Relaxed crystal structures

SiSeF8 (F-43m), relaxed in r2SCAN+rVV10:
{"group": "F-43m", "cell": {"a": 8.328}, "sites": [["Si", "4a", 0, 0, 0], ["Se", "4b", 0.5, 0.5, 0.5], ["F", "16e", 0.1083, 0.1083, 0.1083], ["F", "16e", 0.6268, 0.6268, 0.6268]]}

SiSeF8 (P3), relaxed in r2SCAN+rVV10:
{"group": "P3", "cell": {"a": 5.218, "c": 12.281}, "sites": [["Si", "1a", 0, 0, 0], ["Si", "1a", 0, 0, 0.5174], ["Se", "1b", "1/3", "2/3", 0.1697], ["Se", "1c", "2/3", "1/3", 0.8302], ["F", "3d", -0.0378, 0.2443, 0.0793], ["F", "3d", 1.0381, 0.7554, 0.9207], ["F", "3d", 0.5672, 0.9625, 0.2469], ["F", "3d", 0.4207, 0.0428, 0.7534], ["F", "1a", 0, 0, 0.3904], ["F", "3d", 0.2782, 0.2872, 0.5587]]}

SiSeF8 (P-1), relaxed in r2SCAN+rVV10:
{"group": "P-1", "cell": {"a": 6.074, "b": 6.761, "c": 9.165, "alpha": 84.62, "beta": 66.28, "gamma": 60.35}, "sites": [["Si", "1a", 0, 0, 0], ["Si", "1c", 0, 0.5, 0], ["Se", "2i", 0.3271, 0.1056, 0.278], ["F", "2i", -0.1184, 0.2983, 0.0246], ["F", "2i", 0.2497, -0.0569, 0.0548], ["F", "2i", 0.2134, -0.0273, -0.1926], ["F", "2i", 0.102, 0.4121, 0.1506], ["F", "2i", 0.3088, 0.313, -0.1292], ["F", "2i", 0.2704, 0.3323, 0.3818], ["F", "2i", 0.4169, -0.0728, 0.412], ["F", "2i", -0.0073, 0.1646, 0.3768]]}

SiSeF8 (P-421m), relaxed in r2SCAN+rVV10:
{"group": "P-42_1m", "cell": {"a": 5.232, "c": 11.759}, "sites": [["Si", "2c", 0, 0.5, 0.1141], ["Se", "2c", 0, 0.5, 0.5659], ["F", "4e", 0.1703, 0.6703, 0.6632], ["F", "4e", 0.1722, 0.6722, 0.1905], ["F", "4e", 0.251, 0.751, 0.4229], ["F", "4e", 0.3262, 0.8262, 0.9614]]}

SiSeF8 (P212121), relaxed in r2SCAN+rVV10:
{"group": "P2_12_12_1", "cell": {"a": 7.361, "b": 6.939, "c": 10.382}, "sites": [["Si", "4a", 0.0001, 0.1605, 0.2444], ["Se", "4a", 0.3898, 0.4017, 0.3984], ["F", "4a", 0.1895, 0.1473, 0.3341], ["F", "4a", 0.1131, 0.2127, 0.1168], ["F", "4a", -0.1972, 0.1696, 0.1649], ["F", "4a", -0.1204, 0.1076, 0.3768], ["F", "4a", -0.0203, 0.4092, 0.2902], ["F", "4a", 0.555, 0.565, 0.4249], ["F", "4a", 0.5274, 0.2096, 0.4258], ["F", "4a", 0.4336, 0.3979, 0.2384]]}

SiSeF8 (P-1), relaxed in r2SCAN+rVV10:
{"group": "P-1", "cell": {"a": 8.019, "b": 6.049, "c": 7.182, "alpha": 109.96, "beta": 88.67, "gamma": 123.31}, "sites": [["Si", "2i", 0.2076, 0.0907, 0.0215], ["Se", "2i", 0.7363, 0.4518, 0.2816], ["F", "2i", 0.0291, 0.1151, 0.1692], ["F", "2i", 0.396, 0.2932, 0.2245], ["F", "2i", -0.3319, -0.0283, 0.1535], ["F", "2i", 0.1336, -0.2044, 0.0496], ["F", "2i", -0.2625, -0.3788, 0.0118], ["F", "2i", 0.6652, 0.3396, 0.4732], ["F", "2i", 0.986, 0.5966, 0.3583], ["F", "2i", 0.7694, 0.7691, 0.4148]]}

SiSeF8 (I-4), relaxed in r2SCAN+rVV10:
{"group": "I-4", "cell": {"a": 10.718, "c": 10.546}, "sites": [["Si", "8g", 0.2191, 0.0747, -0.0008], ["Se", "8g", 0.1929, 0.3787, -0.0707], ["F", "8g", 0.0655, 0.1368, 0.0395], ["F", "8g", 0.28, 0.2165, 0.037], ["F", "8g", 0.3542, 0.0037, -0.0338], ["F", "8g", 0.2275, 0.0302, 0.1461], ["F", "8g", 0.1984, 0.1201, -0.1458], ["F", "8g", 0.1336, 0.5071, -0.1442], ["F", "8g", 0.3413, 0.406, -0.1184], ["F", "8g", 0.2155, 0.4526, 0.068]]}

SiSeF8 (P-3), relaxed in r2SCAN+rVV10:
{"group": "P-3", "cell": {"a": 5.161, "c": 23.801}, "sites": [["Si", "2d", "1/3", "2/3", 0.3225], ["Si", "2d", "1/3", "2/3", 0.0708], ["Se", "2c", 0, 0, 0.2337], ["Se", "2d", "2/3", "1/3", 0.4112], ["F", "2d", "1/3", "2/3", 0.005], ["F", "6g", 0.6245, 0.9468, 0.092], ["F", "6g", 0.7495, 0.7073, 0.194], ["F", "6g", 0.3756, 0.422, 0.2816], ["F", "6g", 0.291, 0.9113, 0.3635], ["F", "6g", 0.9157, 0.6261, 0.451]]}

SiSeF8 (P1), relaxed in r2SCAN+rVV10:
{"group": "P1", "cell": {"a": 5.243, "b": 8.466, "c": 7.292, "alpha": 110.82, "beta": 110.14, "gamma": 85.47}, "sites": [["Si", "1a", 0, 0, 0], ["Si", "1a", 0.7703, 0.5645, 0.0934], ["Se", "1a", 0.6174, 0.2018, 0.3473], ["Se", "1a", -0.6121, -0.2185, -0.3237], ["F", "1a", 0.0938, 0.194, 0.0415], ["F", "1a", -0.0917, -0.1976, -0.043], ["F", "1a", 0.3281, -0.0355, 0.126], ["F", "1a", -0.3281, 0.0295, -0.1303], ["F", "1a", -0.0587, 0.0658, 0.2334], ["F", "1a", 0.0611, -0.0717, -0.2342], ["F", "1a", 0.3897, 0.2982, 0.4679], ["F", "1a", -0.4006, -0.3348, -0.45], ["F", "1a", 0.87, 0.3486, 0.5254], ["F", "1a", -0.8635, -0.3754, -0.4646], ["F", "1a", 0.7063, 0.0739, 0.488], ["F", "1a", -0.7145, -0.1173, -0.4963], ["F", "1a", 0.7308, 0.74, 0.2452], ["F", "1a", 0.6811, 0.4244, 0.1569], ["F", "1a", 1.0709, 0.5418, 0.1016], ["F", "1a", 0.5717, 0.5391, -0.1338]]}

SiSeF8 (P-3), relaxed in r2SCAN+rVV10:
{"group": "P-3", "cell": {"a": 5.162, "c": 47.523}, "sites": [["Si", "2d", "1/3", "2/3", 0.0364], ["Si", "2c", 0, 0, 0.1073], ["Si", "2c", 0, 0, 0.2334], ["Si", "2d", "1/3", "2/3", 0.4111], ["Se", "2d", "2/3", "1/3", 0.1889], ["Se", "2d", "1/3", "2/3", 0.2778], ["Se", "2c", 0, 0, 0.3668], ["Se", "2d", "2/3", "1/3", 0.4555], ["F", "6g", 0.0396, 0.388, 0.026], ["F", "2d", "1/3", "2/3", 0.0694], ["F", "2c", 0, 0, 0.0743], ["F", "6g", 0.2912, 0.28, 0.118], ["F", "6g", 0.4162, 0.0406, 0.1691], ["F", "6g", 0.0423, 0.7553, 0.2129], ["F", "6g", 0.9577, 0.2446, 0.2539], ["F", "6g", 0.5823, 0.9594, 0.2977], ["F", "6g", 0.751, 0.7072, 0.3468], ["F", "6g", 0.3758, 0.4222, 0.3906], ["F", "6g", 0.2909, 0.9112, 0.4316], ["F", "6g", 0.9157, 0.6261, 0.4755]]}

SiSeF8 (P1), relaxed in r2SCAN+rVV10:
{"group": "P1", "cell": {"a": 6.54, "b": 5.691, "c": 4.701, "alpha": 91.51, "beta": 86.57, "gamma": 52.74}, "sites": [["Si", "1a", 0, 0, 0], ["Se", "1a", 0.3775, 0.217, 0.3059], ["F", "1a", 0.2013, 0.1011, -0.0184], ["F", "1a", -0.1892, -0.1064, 0.057], ["F", "1a", -0.2232, 0.3183, 0.1545], ["F", "1a", 0.23, -0.2977, 0.1359], ["F", "1a", 0.0118, -0.0324, -0.3376], ["F", "1a", 0.478, -0.1076, 0.4332], ["F", "1a", 0.0761, 0.4135, 0.4761], ["F", "1a", 0.4833, 0.3024, 0.5849]]}

SiSeF8 (P-1), relaxed in r2SCAN+rVV10:
{"group": "P-1", "cell": {"a": 5.175, "b": 5.407, "c": 20.575, "alpha": 88.93, "beta": 84.15, "gamma": 68.09}, "sites": [["Si", "2i", 0.0456, 0.228, 0.1839], ["Si", "2i", 0.1834, 0.7073, 0.5567], ["Se", "2i", 0.2312, 0.1546, 0.9054], ["Se", "2i", 0.3204, 0.6113, 0.2737], ["F", "2i", 0.009, 0.113, 0.1101], ["F", "2i", 0.0197, 0.7352, 0.0305], ["F", "2i", 0.0355, 0.0152, 0.7779], ["F", "2i", 0.0683, 0.7177, 0.3376], ["F", "2i", 0.0771, 0.1921, 0.3918], ["F", "2i", 0.0825, 0.3428, 0.2575], ["F", "2i", 0.0825, 0.7266, 0.4867], ["F", "2i", 0.127, 0.4706, 0.1457], ["F", "2i", 0.2972, 0.5685, 0.8089], ["F", "2i", 0.3627, 0.4086, 0.5683], ["F", "2i", 0.3711, 0.8733, 0.5605], ["F", "2i", 0.3882, 0.0237, 0.1768], ["F", "2i", 0.4047, 0.3437, 0.9303], ["F", "2i", 0.4259, 0.8852, 0.9463], ["F", "2i", 0.4823, 0.6572, 0.6852], ["F", "2i", 0.4914, 0.8017, 0.2987]]}
